Relaxed structures: Cmcm La3TaO7(110) on R-3m RbPrSe2(0001)

2 cells of La3TaO7(110) on 6 of RbPrSe2(0001), with [001] along [1-100]; the film is strained by −2.1% and −2.5% in the plane and +1.8% along its normal. The learned potential PET-MAD placed the film on the substrate, for up to three pairs of terminations. DFT then relaxed up to 6 Å on each side of the interface, with the rest of the substrate held and the rest of the film rigid, and the same atoms of each slab alone.

The interface (36 La, 84 O, 18 Pr, 18 Rb, 36 Se and 12 Ta atoms), relaxed in r2SCAN+rVV10:
204
Lattice="-6.5667 -3.7913 0 6.5667 -11.3739 0 0 0 56" pbc="T T F"
Rb 2.159 -11.393 6.742
Rb -0.03 -7.602 6.742
Rb -2.218 -3.811 6.742
Se -0.003 -12.639 8.801
Se 4.372 -12.639 8.766
Se -2.192 -8.848 8.801
Se 2.183 -8.848 8.766
Se -4.381 -5.056 8.801
Se -0.006 -5.057 8.766
Pr 2.167 -13.912 10.43
Pr -0.022 -10.121 10.43
Pr 4.394 -10.101 10.399
Pr -2.21 -6.33 10.43
Pr 2.205 -6.309 10.399
Pr 0.016 -2.518 10.399
Se 2.189 -11.374 12.057
Se 0 -7.583 12.057
Se 4.378 -7.583 12.057
Se -2.189 -3.791 12.057
Se 2.189 -3.791 12.057
Se 0 0 12.057
Rb 0 -12.638 14.396
Rb -2.189 -8.846 14.396
Rb 2.189 -8.846 14.396
Rb -4.378 -5.055 14.396
Rb 0 -5.055 14.396
Rb -2.189 -1.264 14.396
Se 0 -10.11 16.734
Se 4.378 -10.11 16.734
Se -2.189 -6.319 16.734
Se 2.189 -6.319 16.734
Se -4.378 -2.527 16.734
Se 0 -2.527 16.734
Pr 2.189 -11.374 18.357
Pr 0 -7.583 18.357
Pr 4.378 -7.583 18.357
Pr -2.189 -3.791 18.357
Pr 2.189 -3.791 18.357
Pr 0 0 18.357
Se 0 -12.638 19.98
Se -2.189 -8.846 19.98
Se 2.189 -8.846 19.98
Se -4.378 -5.055 19.98
Se 0 -5.055 19.98
Se -2.189 -1.264 19.98
Rb 0 -10.11 22.318
Rb 4.378 -10.11 22.318
Rb -2.189 -6.319 22.318
Rb 2.189 -6.319 22.318
Rb -4.378 -2.527 22.318
Rb 0 -2.527 22.318
Se 0.059 -7.556 24.624
Se 4.35 -7.641 24.631
Se 2.144 -3.772 24.593
Se 2.219 -11.368 24.727
Se 6.549 -11.378 24.692
Se -2.168 -3.76 24.692
Pr -2.195 -8.82 26.124
Pr -0.022 -12.614 26.274
Pr -4.333 -5.091 26.276
Pr -0.002 -5.068 26.303
Pr -2.165 -1.257 26.35
Pr 2.178 -8.834 26.354
Se -0.112 -10.032 27.775
Se 2.224 -6.253 27.841
Se -2.165 -6.424 27.882
Se -4.407 -2.563 27.854
Se 0.091 -2.514 27.942
Se 4.428 -10.116 28.104
Rb -2.133 -3.807 30.07
Rb 1.392 -11.627 30.165
La -2.418 -9.375 30.341
La -6.177 -3.878 30.309
Rb 0.365 -7.311 30.523
O -4.394 -4.805 31.047
O -0.616 -10.036 31.161
La 1.253 -3.281 31.219
La 4.244 -9.174 31.293
O 3.035 -7.309 31.294
O -0.514 -1.819 31.365
O -0.044 -13.438 31.697
O -3.178 -7.755 31.796
O -0.444 -4.975 31.935
O 2.573 -10.479 32.119
O -1.577 -11.986 33.438
O 4.844 -10.874 33.416
O 0.262 -7.481 33.4
La -0.066 -9.879 33.476
O -4.854 -6.318 33.478
O 1.639 -5.205 33.534
La -3.44 -4.229 33.451
O -3.104 -1.808 33.474
Ta -0.222 -13.404 33.792
Ta 2.999 -11.328 33.843
Ta -3.457 -7.738 33.842
Ta -0.265 -5.62 33.751
La -0.619 -1.7 33.825
La 2.719 -7.362 33.865
O -5.636 -3.547 33.856
O -2.288 -9.226 34.005
O 1.124 -12.043 34.08
O -2.129 -6.336 34.061
O -1.118 -3.926 34.344
O 2.211 -9.606 34.503
O -0.495 -13.514 35.717
O 3.387 -11.563 35.778
O -3.75 -7.776 35.777
O 0.09 -5.849 35.754
O -3.537 -4.029 35.827
O -0.227 -9.713 35.904
O 2.992 -7.475 36.169
O -0.316 -1.816 36.163
La 1.952 -13.406 36.456
La -1.331 -7.72 36.456
La -1.329 -11.51 36.941
La 1.957 -9.621 36.936
La -4.612 -5.823 36.941
La -1.326 -3.934 36.936
La 5.239 -11.516 37.42
La 1.955 -5.829 37.42
O 0.955 -11.673 37.611
O -2.328 -5.986 37.611
O 4.125 -9.573 37.963
O 0.841 -3.886 37.963
O -2.297 -9.249 38.178
O 0.469 -7.661 38.182
O -5.58 -3.562 38.178
O -2.815 -1.974 38.182
O -1.139 -11.228 39.714
O 1.631 -9.635 39.729
O 2.718 -7.149 39.655
O -4.423 -5.541 39.714
O -1.652 -3.948 39.729
O -0.565 -1.462 39.655
La 1.146 -12.004 39.922
La -2.138 -6.317 39.922
Ta -2.353 -9.736 40.118
Ta 0.93 -7.84 40.118
Ta -5.636 -4.049 40.118
Ta -2.353 -2.153 40.118
La 4 -9.365 40.312
La 0.717 -3.678 40.312
O -0.283 -13.931 40.517
O 3.51 -11.734 40.515
O -3.567 -8.244 40.517
O 0.227 -6.047 40.515
O -0.857 -8.542 40.586
O -4.14 -2.855 40.586
O -2.413 -10.229 42.056
O 1.381 -8.014 42.061
O -5.696 -4.542 42.056
O -1.903 -2.327 42.061
O 1.02 -11.795 42.272
O -2.263 -6.108 42.272
O 4.187 -9.696 42.625
O 0.903 -4.009 42.625
La -0.099 -9.854 42.815
La -3.383 -4.167 42.815
La -0.097 -13.644 43.3
La 3.189 -11.755 43.295
La -3.38 -7.957 43.3
La -0.094 -6.068 43.295
La 3.187 -7.963 43.779
La -0.096 -2.276 43.779
O 2.188 -13.807 43.97
O -1.096 -8.12 43.97
O 5.303 -11.735 44.367
O -0.995 -11.544 44.378
O 2.02 -6.048 44.367
O -4.279 -5.857 44.378
O 1.642 -9.809 44.57
O -1.641 -4.122 44.57
O 3.932 -9.359 45.946
O 0.649 -3.672 45.946
O 0.162 -13.383 45.955
O -3.121 -7.696 45.955
O 2.857 -11.809 46.127
O -0.427 -6.122 46.127
La -0.889 -8.476 46.26
La -4.173 -2.789 46.26
Ta -1.14 -11.902 46.351
O -2.357 -10.424 46.443
Ta 2.181 -10.04 46.435
Ta -4.424 -6.215 46.351
O -5.64 -4.737 46.443
Ta -1.102 -4.353 46.435
La 5.323 -11.423 46.831
La 2.04 -5.736 46.831
O 0.312 -10.691 46.914
O 1.513 -8.208 46.902
O -2.971 -5.004 46.914
O -1.77 -2.521 46.902
O -1.091 -12.61 48.157
O -4.374 -6.923 48.157
O 2.378 -10.278 48.434
O -0.905 -4.591 48.434
O 2.403 -13.655 48.746
O -0.88 -7.968 48.746
La 0.951 -12.072 48.89
La -2.333 -6.385 48.89
O 2.192 -6.371 49.06
O -1.091 -0.684 49.06
La 1.421 -8.216 49.284
La -1.863 -2.529 49.284

The strained slab of Cmcm La3TaO7(110) alone (36 La, 84 O and 12 Ta atoms), relaxed in r2SCAN+rVV10:
132
Lattice="-6.5667 -3.7913 0 6.5667 -11.3739 0 0 0 32" pbc="T T F"
La -2.382 -9.049 6.814
La -5.706 -3.408 6.868
O -0.373 -9.355 7.053
O -3.711 -3.702 7.071
La 0.573 -3.851 7.161
O 3.166 -7.268 7.293
La 3.715 -9.434 7.386
O -0.016 -1.8 7.378
O -0.523 -13.017 7.683
O -3.746 -7.234 7.7
O 2.688 -11.437 7.765
O -0.935 -5.253 8.005
O -2.357 -9.011 9.184
O 1.434 -5.028 9.226
O -5.628 -3.332 9.248
La -0.016 -9.804 9.301
La -3.25 -4.171 9.303
O 4.792 -10.822 9.351
O 2.428 -9.497 9.513
Ta -0.374 -13.252 9.7
Ta 2.955 -11.512 9.656
Ta -3.629 -7.537 9.692
O 0.336 -7.479 9.749
La 2.749 -7.143 9.801
Ta -0.328 -5.678 9.814
O -2.926 -1.887 9.815
La -0.493 -1.552 9.83
O -1.566 -11.763 9.893
O -4.792 -6.059 10.038
O 1.097 -11.997 10.067
O -2.154 -6.381 10.181
O -0.981 -3.85 10.249
O -3.684 -8.169 11.539
O -0.41 -13.694 11.608
O 3.217 -11.318 11.679
O -0.226 -9.682 11.746
O 0.033 -5.745 11.78
O -3.551 -4.002 11.797
O 2.938 -7.543 12.082
O -0.325 -1.786 12.127
La 1.944 -13.394 12.358
La -1.34 -7.707 12.358
La -1.337 -11.498 12.844
La 1.949 -9.609 12.839
La -4.621 -5.811 12.844
La -1.335 -3.922 12.839
La 5.23 -11.504 13.322
La 1.947 -5.817 13.322
O 0.947 -11.661 13.514
O -2.336 -5.974 13.514
O 4.116 -9.561 13.865
O 0.833 -3.874 13.865
O -2.305 -9.237 14.08
O 0.46 -7.649 14.084
O -5.589 -3.55 14.08
O -2.823 -1.962 14.084
O -1.148 -11.216 15.616
O 1.623 -9.623 15.631
O 2.71 -7.137 15.557
O -4.431 -5.529 15.616
O -1.66 -3.936 15.631
O -0.573 -1.45 15.557
La 1.137 -11.992 15.824
La -2.146 -6.305 15.824
Ta -2.361 -9.724 16.02
Ta 0.922 -7.828 16.02
Ta -5.645 -4.037 16.02
Ta -2.361 -2.141 16.02
La 3.992 -9.353 16.215
La 0.708 -3.666 16.215
O -0.292 -13.918 16.419
O 3.502 -11.721 16.418
O -3.575 -8.231 16.419
O 0.219 -6.035 16.418
O -0.865 -8.53 16.488
O -4.149 -2.843 16.488
O -2.421 -10.217 17.959
O 1.372 -8.002 17.964
O -5.705 -4.53 17.959
O -1.911 -2.315 17.964
O 1.012 -11.783 18.175
O -2.271 -6.096 18.175
O 4.178 -9.683 18.528
O 0.895 -3.996 18.528
La -0.108 -9.841 18.717
La -3.391 -4.154 18.717
La -0.105 -13.632 19.202
La 3.181 -11.743 19.197
La -3.389 -7.945 19.202
La -0.103 -6.056 19.197
La 3.179 -7.951 19.681
La -0.104 -2.264 19.681
O 2.179 -13.795 19.872
O -1.104 -8.108 19.872
O 5.295 -11.723 20.269
O -1.003 -11.532 20.28
O 2.011 -6.036 20.269
O -4.287 -5.845 20.28
O 1.634 -9.797 20.472
O -1.649 -4.11 20.472
O 3.924 -9.346 21.849
O 0.64 -3.659 21.849
O 0.154 -13.371 21.857
O -3.13 -7.684 21.857
O 2.848 -11.797 22.029
O -0.435 -6.11 22.029
La -0.898 -8.464 22.162
La -4.181 -2.777 22.162
Ta -1.149 -11.89 22.254
O -2.365 -10.412 22.345
Ta 2.173 -10.028 22.338
Ta -4.432 -6.203 22.254
O -5.648 -4.725 22.345
Ta -1.11 -4.341 22.338
La 5.315 -11.411 22.733
La 2.031 -5.724 22.733
O 0.304 -10.679 22.816
O 1.505 -8.196 22.804
O -2.979 -4.992 22.816
O -1.778 -2.509 22.804
O -1.099 -12.598 24.059
O -4.382 -6.91 24.059
O 2.37 -10.266 24.337
O -0.914 -4.579 24.337
O 2.395 -13.642 24.648
O -0.889 -7.956 24.648
La 0.942 -12.06 24.792
La -2.341 -6.373 24.792
O 2.184 -6.359 24.963
O -1.1 -0.672 24.963
La 1.412 -8.204 25.186
La -1.871 -2.517 25.186

The interface (36 La, 84 O, 18 Pr, 18 Rb, 36 Se and 12 Ta atoms), relaxed in r2SCAN+rVV10:
204
Lattice="-6.5667 -3.7913 0 6.5667 -11.3739 0 0 0 57.6" pbc="T T F"
Rb 2.159 -11.393 6.848
Rb -0.03 -7.602 6.848
Rb -2.218 -3.811 6.848
Se -0.003 -12.639 8.907
Se 4.372 -12.639 8.872
Se -2.192 -8.848 8.907
Se 2.183 -8.848 8.872
Se -4.381 -5.056 8.907
Se -0.006 -5.057 8.872
Pr 2.167 -13.912 10.537
Pr -0.022 -10.121 10.537
Pr 4.394 -10.101 10.506
Pr -2.21 -6.33 10.537
Pr 2.205 -6.309 10.506
Pr 0.016 -2.518 10.506
Se 2.189 -11.374 12.164
Se 0 -7.583 12.164
Se 4.378 -7.583 12.164
Se -2.189 -3.791 12.164
Se 2.189 -3.791 12.164
Se 0 0 12.164
Rb 0 -12.638 14.502
Rb -2.189 -8.846 14.502
Rb 2.189 -8.846 14.502
Rb -4.378 -5.055 14.502
Rb 0 -5.055 14.502
Rb -2.189 -1.264 14.502
Se 0 -10.11 16.84
Se 4.378 -10.11 16.84
Se -2.189 -6.319 16.84
Se 2.189 -6.319 16.84
Se -4.378 -2.527 16.84
Se 0 -2.527 16.84
Pr 2.189 -11.374 18.463
Pr 0 -7.583 18.463
Pr 4.378 -7.583 18.463
Pr -2.189 -3.791 18.463
Pr 2.189 -3.791 18.463
Pr 0 0 18.463
Se 0 -12.638 20.086
Se -2.189 -8.846 20.086
Se 2.189 -8.846 20.086
Se -4.378 -5.055 20.086
Se 0 -5.055 20.086
Se -2.189 -1.264 20.086
Rb 0 -10.11 22.424
Rb 4.378 -10.11 22.424
Rb -2.189 -6.319 22.424
Rb 2.189 -6.319 22.424
Rb -4.378 -2.527 22.424
Rb 0 -2.527 22.424
Se 2.271 -11.369 24.648
Se -6.546 -3.79 24.706
Se -2.243 -3.76 24.706
Se -0.139 -7.723 24.845
Se -2.212 -11.273 24.868
Se -4.308 -7.619 24.896
Pr 0.048 -12.582 26.179
Pr -0.057 -5.099 26.203
Pr 2.154 -8.884 26.299
Pr -4.408 -5.045 26.377
Pr -2.123 -1.243 26.354
Pr -2.143 -8.967 27.017
Se 2.276 -13.729 27.86
Se 4.397 -10.022 27.985
Se 1.806 -6.481 27.981
Se 0.005 -2.713 27.976
Se 0.333 -10.384 28.105
Se -2.246 -6.067 28.058
O -2.328 -9.076 29.357
O -5.988 -3.981 29.88
La -4.055 -7.647 30.019
La 0.064 -13.257 30.067
Rb -0.223 -7.638 30.387
La 3.486 -7.065 30.531
Rb -3.472 -4.008 30.626
Rb 2.703 -10.944 30.843
La -0.551 -1.57 30.885
O -1.254 -11.765 31.139
O -5.103 -6.207 31.28
O 2 -5.479 31.659
O 1.386 -13.117 31.942
O 5.219 -10.964 31.927
O -2.401 -7.276 32.05
O 2.986 -7.607 32.918
O 0.287 -7.185 33.162
O 3.741 -12.941 33.299
O -0.775 -9.6 33.325
O -0.255 -1.758 33.408
La -1.156 -12.023 33.47
La -4.454 -6.35 33.526
O -3.991 -3.958 33.487
Ta 1.838 -6.026 33.572
Ta -1.493 -7.811 33.679
Ta 1.905 -13.491 33.765
Ta 5.085 -11.579 33.81
La -1.593 -3.805 33.941
La 1.57 -9.316 34.06
O 0.68 -4.546 34.105
O 0.089 -14.227 34.23
O 1.172 -11.691 34.248
O 3.875 -10.103 34.207
O -3.24 -8.69 34.207
O -2.162 -6.062 34.424
O 1.89 -6.83 35.396
O 2.297 -13.662 35.74
O 5.05 -12.04 35.742
O -0.966 -8.066 35.657
O -1.347 -11.795 35.832
O -4.66 -6.168 35.897
O -1.42 -3.954 36.141
O 1.812 -9.704 36.243
La -2.455 -9.865 36.416
La -5.738 -4.178 36.416
La 0.834 -11.766 36.896
La 4.115 -9.864 36.901
La -2.45 -6.079 36.896
La 0.831 -4.177 36.901
La 0.832 -7.975 37.38
La -2.451 -2.288 37.38
O -0.168 -13.818 37.571
O -3.451 -8.131 37.571
O 3.001 -11.719 37.922
O -0.282 -6.032 37.922
O -0.655 -9.806 38.142
O 3.147 -7.603 38.138
O -3.938 -4.12 38.142
O -0.137 -1.916 38.138
O 1.595 -9.295 39.614
O -1.688 -3.608 39.614
O 0.508 -11.78 39.689
O 4.304 -9.582 39.674
O -2.775 -6.093 39.689
O 1.02 -3.895 39.674
La 0.022 -14.149 39.882
La -3.261 -8.462 39.882
Ta -0.193 -9.985 40.078
Ta 3.09 -8.09 40.078
Ta -3.476 -4.298 40.078
Ta -0.193 -2.403 40.078
La 2.877 -11.51 40.272
La -0.407 -5.823 40.272
O -1.98 -10.687 40.546
O -0.896 -8.192 40.475
O 1.877 -6.598 40.477
O -5.263 -5 40.546
O -4.18 -2.505 40.475
O -1.407 -0.91 40.477
O 0.257 -10.16 42.021
O 3.031 -8.583 42.016
O -3.026 -4.473 42.021
O -0.253 -2.896 42.016
O -0.103 -13.94 42.232
O -3.386 -8.253 42.232
O 3.064 -11.841 42.585
O -0.22 -6.154 42.585
La -1.223 -11.999 42.775
La -4.506 -6.312 42.775
La 2.066 -13.9 43.255
La 5.347 -11.998 43.26
La -1.218 -8.213 43.255
La 2.063 -6.311 43.26
La 2.064 -10.108 43.739
La -1.219 -4.421 43.739
O -2.219 -10.265 43.93
O -5.503 -4.578 43.93
O 0.905 -8.191 44.345
O -2.378 -2.504 44.345
O 0.575 -11.953 44.435
O 4.407 -9.748 44.443
O -2.708 -6.266 44.435
O 1.124 -4.061 44.443
O 5.519 -11.754 45.782
O 2.236 -6.066 45.782
O 2.775 -11.392 45.862
O -0.509 -5.705 45.862
O 1.71 -13.94 45.972
O -1.573 -8.253 45.972
La -2.139 -10.561 46.175
La -5.422 -4.874 46.175
Ta 1.024 -12.165 46.344
Ta -2.26 -6.478 46.344
Ta 4.35 -10.233 46.405
Ta 1.067 -4.546 46.405
O 3.091 -8.768 46.72
La 0.833 -7.956 46.709
O -0.193 -3.081 46.72
La -2.45 -2.269 46.709
O 0.259 -10.34 46.808
O -3.025 -4.653 46.808
O -0.823 -12.718 46.867
O -4.107 -7.031 46.867
O 4.389 -11.188 48.099
O 1.105 -5.501 48.099
O 1.638 -12.231 48.214
O -1.645 -6.544 48.214
O 0.404 -8.553 49.155
O -2.88 -2.866 49.155
La 0.132 -10.739 49.289
La -3.152 -5.052 49.289
La 3.321 -12.115 49.853
La 0.037 -6.428 49.853
O 1.591 -11.169 50.761
O -1.693 -5.482 50.761

The strained slab of Cmcm La3TaO7(110) alone (36 La, 84 O and 12 Ta atoms), relaxed in r2SCAN+rVV10:
132
Lattice="-6.5667 -3.7913 0 6.5667 -11.3739 0 0 0 34.56" pbc="T T F"
O 3.01 -5.974 6.541
O -0.276 -0.288 6.541
La -0.27 -13.46 7.487
La -3.554 -7.772 7.487
La 2.633 -7.426 8.048
La -0.653 -1.74 8.049
O 4.659 -8.294 8.204
O 1.373 -2.607 8.205
O 5.365 -11.085 9.097
O 2.082 -5.399 9.097
O 1.05 -12.972 9.257
O -2.236 -7.284 9.258
O 3.688 -12.946 10.463
O 3.014 -7.519 10.518
O 0.404 -7.259 10.463
O -0.27 -1.832 10.519
La -1.194 -12.02 10.647
O -0.786 -9.644 10.626
La -4.478 -6.333 10.647
O -4.07 -3.958 10.627
Ta 1.87 -13.503 10.949
Ta -1.414 -7.816 10.949
Ta 5.101 -11.637 11.001
Ta 1.817 -5.95 11
La 1.621 -9.495 11.144
La -1.662 -3.808 11.144
O 3.913 -10.15 11.33
O 0.629 -4.464 11.33
O 0.072 -14.291 11.465
O -3.212 -8.604 11.465
O 1.122 -11.741 11.576
O -2.161 -6.054 11.576
O 2.306 -13.694 12.908
O 5.052 -12.119 12.904
O -0.977 -8.008 12.908
O 1.769 -6.433 12.903
O -1.371 -11.837 13.025
O -4.654 -6.15 13.025
O 1.835 -9.657 13.351
O -1.449 -3.97 13.351
La -2.449 -9.871 13.618
La -5.733 -4.184 13.618
La 0.839 -11.772 14.098
La 4.12 -9.87 14.103
La -2.444 -6.086 14.098
La 0.837 -4.183 14.103
La 0.837 -7.981 14.582
La -2.446 -2.294 14.582
O -0.162 -13.825 14.773
O -3.446 -8.138 14.773
O 3.006 -11.725 15.124
O -0.277 -6.038 15.124
O -0.649 -9.813 15.344
O 3.152 -7.609 15.34
O -3.933 -4.126 15.344
O -0.131 -1.922 15.34
O 1.6 -9.301 16.816
O -1.683 -3.614 16.816
O 0.513 -11.787 16.891
O 4.309 -9.588 16.876
O -2.77 -6.1 16.891
O 1.026 -3.902 16.876
La 0.028 -14.156 17.084
La -3.256 -8.469 17.084
Ta -0.188 -9.991 17.279
Ta 3.096 -8.096 17.28
Ta -3.471 -4.304 17.279
Ta -0.188 -2.409 17.28
La 2.882 -11.517 17.474
La -0.401 -5.83 17.474
O -1.975 -10.693 17.748
O -0.891 -8.198 17.677
O 1.882 -6.604 17.679
O -5.258 -5.006 17.748
O -4.174 -2.511 17.677
O -1.401 -0.917 17.679
O 0.263 -10.166 19.223
O 3.036 -8.589 19.218
O -3.021 -4.479 19.223
O -0.247 -2.903 19.218
O -0.098 -13.946 19.434
O -3.381 -8.259 19.434
O 3.069 -11.847 19.787
O -0.215 -6.16 19.787
La -1.217 -12.005 19.976
La -4.501 -6.318 19.976
La 2.071 -13.906 20.457
La 5.352 -12.004 20.462
La -1.212 -8.219 20.457
La 2.069 -6.317 20.462
La 2.069 -10.115 20.941
La -1.214 -4.428 20.941
O -2.214 -10.272 21.132
O -5.497 -4.585 21.132
O 0.91 -8.197 21.547
O -2.373 -2.51 21.547
O 0.58 -11.96 21.637
O 4.412 -9.754 21.645
O -2.703 -6.273 21.637
O 1.129 -4.067 21.645
O 5.524 -11.76 22.984
O 2.241 -6.073 22.984
O 2.78 -11.399 23.064
O -0.503 -5.712 23.064
O 1.715 -13.946 23.174
O -1.568 -8.259 23.174
La -2.134 -10.567 23.377
La -5.417 -4.88 23.377
Ta 1.029 -12.171 23.546
Ta -2.254 -6.484 23.546
Ta 4.356 -10.239 23.607
Ta 1.072 -4.552 23.607
O 3.096 -8.774 23.922
La 0.838 -7.962 23.911
O -0.188 -3.087 23.922
La -2.445 -2.275 23.911
O 0.264 -10.346 24.01
O -3.019 -4.659 24.01
O -0.818 -12.725 24.069
O -4.101 -7.038 24.069
O 4.394 -11.195 25.301
O 1.111 -5.508 25.301
O 1.643 -12.237 25.416
O -1.64 -6.55 25.416
O 0.409 -8.559 26.357
O -2.874 -2.873 26.357
La 0.137 -10.746 26.491
La -3.146 -5.059 26.491
La 3.326 -12.121 27.055
La 0.043 -6.434 27.055
O 1.596 -11.175 27.963
O -1.687 -5.488 27.963

The interface (36 La, 84 O, 18 Pr, 18 Rb, 36 Se and 12 Ta atoms), relaxed in r2SCAN+rVV10:
204
Lattice="-6.5667 -3.7913 0 6.5667 -11.3739 0 0 0 57.6" pbc="T T F"
Rb 2.159 -11.393 7.103
Rb -0.03 -7.602 7.103
Rb -2.218 -3.811 7.103
Se 4.372 -12.639 9.127
Se 2.183 -8.848 9.127
Se -0.006 -5.057 9.127
Se -0.003 -12.639 9.162
Se -2.192 -8.848 9.162
Se -4.381 -5.056 9.162
Pr 2.167 -13.912 10.792
Pr -0.022 -10.121 10.792
Pr 4.394 -10.101 10.761
Pr -2.21 -6.33 10.792
Pr 2.205 -6.309 10.761
Pr 0.016 -2.518 10.761
Se 2.189 -11.374 12.418
Se 0 -7.583 12.418
Se 4.378 -7.583 12.418
Se -2.189 -3.791 12.418
Se 2.189 -3.791 12.418
Se 0 0 12.418
Rb 0 -12.638 14.757
Rb -2.189 -8.846 14.757
Rb 2.189 -8.846 14.757
Rb -4.378 -5.055 14.757
Rb 0 -5.055 14.757
Rb -2.189 -1.264 14.757
Se 0 -10.11 17.096
Se 4.378 -10.11 17.096
Se -2.189 -6.319 17.096
Se 2.189 -6.319 17.096
Se -4.378 -2.527 17.096
Se 0 -2.527 17.096
Pr 2.189 -11.374 18.718
Pr 0 -7.583 18.718
Pr 4.378 -7.583 18.718
Pr -2.189 -3.791 18.718
Pr 2.189 -3.791 18.718
Pr 0 0 18.718
Se 0 -12.638 20.341
Se -2.189 -8.846 20.341
Se 2.189 -8.846 20.341
Se -4.378 -5.055 20.341
Se 0 -5.055 20.341
Se -2.189 -1.264 20.341
Rb 0 -10.11 22.68
Rb 4.378 -10.11 22.68
Rb -2.189 -6.319 22.68
Rb 2.189 -6.319 22.68
Rb -4.378 -2.527 22.68
Rb 0 -2.527 22.68
Se 0.086 -7.556 24.869
Se -2.164 -11.373 24.978
Se 2.098 -11.365 24.994
Se -4.383 -7.442 25.085
Se -2.366 -3.905 25.091
Se -6.529 -3.839 25.201
Pr -2.127 -8.763 26.441
Pr 2.215 -8.828 26.545
Pr -0.027 -5.04 26.467
Pr -2.28 -1.331 26.523
Pr -0.063 -12.662 26.694
Pr -4.416 -5.165 27.324
Se 0.031 -9.922 28.138
Se 4.261 -10.233 28.158
Se 2.34 -6.029 28.241
Se -0.363 -2.723 28.198
Se -1.883 -6.509 28.273
Se 2.098 -13.748 28.422
O -4.504 -5.439 29.765
O -1.5 -11.587 30.323
Rb 0.533 -7.432 30.255
Rb -2.093 -4.169 30.619
La 1.27 -3.477 30.685
Rb 1.056 -11.56 30.755
La -2.191 -9.595 30.796
La 3.966 -9.369 31.038
La -5.601 -3.847 31.042
O -3.476 -7.941 31.71
O -0.551 -13.77 31.777
O -0.408 -1.899 31.804
O 2.734 -7.46 32.007
O -0.289 -9.045 32.131
O -3.792 -2.953 32.3
O 0.512 -4.028 33.116
O -4.873 -5.277 33.288
O -1.61 -11.034 33.539
O 3.698 -9.65 33.516
O 1.085 -11.211 33.62
O -2.223 -5.431 33.551
La 3.313 -12.111 33.72
La 0.001 -6.368 33.7
Ta -0.156 -2.219 33.743
Ta -0.198 -9.747 33.931
Ta 3.095 -7.769 33.934
Ta -3.533 -4.032 33.949
La -3.643 -7.51 34.038
La -0.37 -13.228 34.061
O 5.717 -11.84 34.277
O -1.908 -2.884 34.288
O 1.318 -8.511 34.358
O 2.335 -6.034 34.404
O -1.375 -8.204 34.465
O 1.913 -13.88 34.653
O 0.493 -2.585 35.583
O -0.235 -10.172 35.905
O 3.546 -8.003 35.861
O -0.077 -6.098 35.933
O -3.531 -4.515 35.864
O 3.275 -11.805 35.964
O -0.261 -13.527 36.368
O -3.47 -7.8 36.378
La 2.095 -9.872 36.566
La -1.189 -4.185 36.566
La 2.097 -13.67 37.047
La -1.186 -7.983 37.047
La 5.376 -11.769 37.051
La 2.092 -6.082 37.051
La -1.186 -11.773 37.531
La -4.469 -6.086 37.531
O 1.092 -8.142 37.722
O -2.192 -2.455 37.722
O -2.311 -9.837 38.073
O -5.595 -4.15 38.073
O 1.144 -11.402 38.292
O 3.902 -9.8 38.288
O -2.139 -5.715 38.292
O 0.618 -4.113 38.288
O 2.272 -13.395 39.839
O -0.424 -13.094 39.765
O 5.037 -11.792 39.824
O -1.011 -7.708 39.839
O -3.707 -7.407 39.765
O 1.754 -6.105 39.824
La 1.284 -8.472 40.032
La -2 -2.785 40.032
Ta 1.068 -11.891 40.228
Ta 4.352 -9.995 40.228
Ta -2.215 -6.204 40.228
Ta 1.068 -4.308 40.228
La -2.429 -9.625 40.423
La -5.713 -3.938 40.423
O -0.133 -10.385 40.626
O 3.666 -8.198 40.627
O -3.417 -4.698 40.626
O 0.383 -2.511 40.627
O 2.569 -10.694 40.696
O -0.714 -5.007 40.696
O 0.994 -12.368 42.172
O 4.809 -10.19 42.167
O -2.289 -6.681 42.172
O 1.526 -4.503 42.167
O 1.165 -8.259 42.383
O -2.119 -2.572 42.383
O -2.236 -9.952 42.736
O -5.52 -4.265 42.736
La 3.327 -12.006 42.925
La 0.043 -6.319 42.925
La 0.046 -10.117 43.405
La 3.325 -8.216 43.41
La -3.238 -4.43 43.405
La 0.041 -2.529 43.41
La 0.046 -13.907 43.889
La -3.237 -8.22 43.889
O 2.324 -10.276 44.081
O -0.96 -4.589 44.081
O -1.057 -11.957 44.526
O -4.34 -6.27 44.526
O 2.393 -13.508 44.6
O 5.172 -11.981 44.571
O -0.89 -7.821 44.6
O 1.889 -6.294 44.571
O -2.435 -9.543 46.015
O 3.031 -8.272 45.955
O -5.718 -3.856 46.015
O -0.252 -2.585 45.955
O 0.225 -9.879 46.053
O -3.059 -4.192 46.053
La 2.504 -10.56 46.433
La -0.779 -4.873 46.433
Ta -0.935 -8.379 46.487
Ta 2.332 -6.446 46.529
Ta -4.218 -2.692 46.487
Ta -0.952 -0.759 46.529
La -1.277 -11.742 46.787
La -4.561 -6.055 46.787
O 4.974 -10.324 46.856
O 1.69 -4.637 46.856
O 3.822 -12.788 47.046
O 1.071 -12.599 46.977
O 0.538 -7.101 47.046
O -2.213 -6.912 46.977
O 3.031 -6.988 48.24
O -0.252 -1.301 48.24
O -0.907 -8.866 48.381
O -4.19 -3.179 48.381
O 1.825 -10.503 48.817
O -1.458 -4.816 48.817
La 1.316 -8.301 49.215
La -1.967 -2.614 49.215
La 1.411 -12.619 49.451
La -1.873 -6.932 49.451
O 3.186 -12.898 50.501
O -0.097 -7.211 50.501
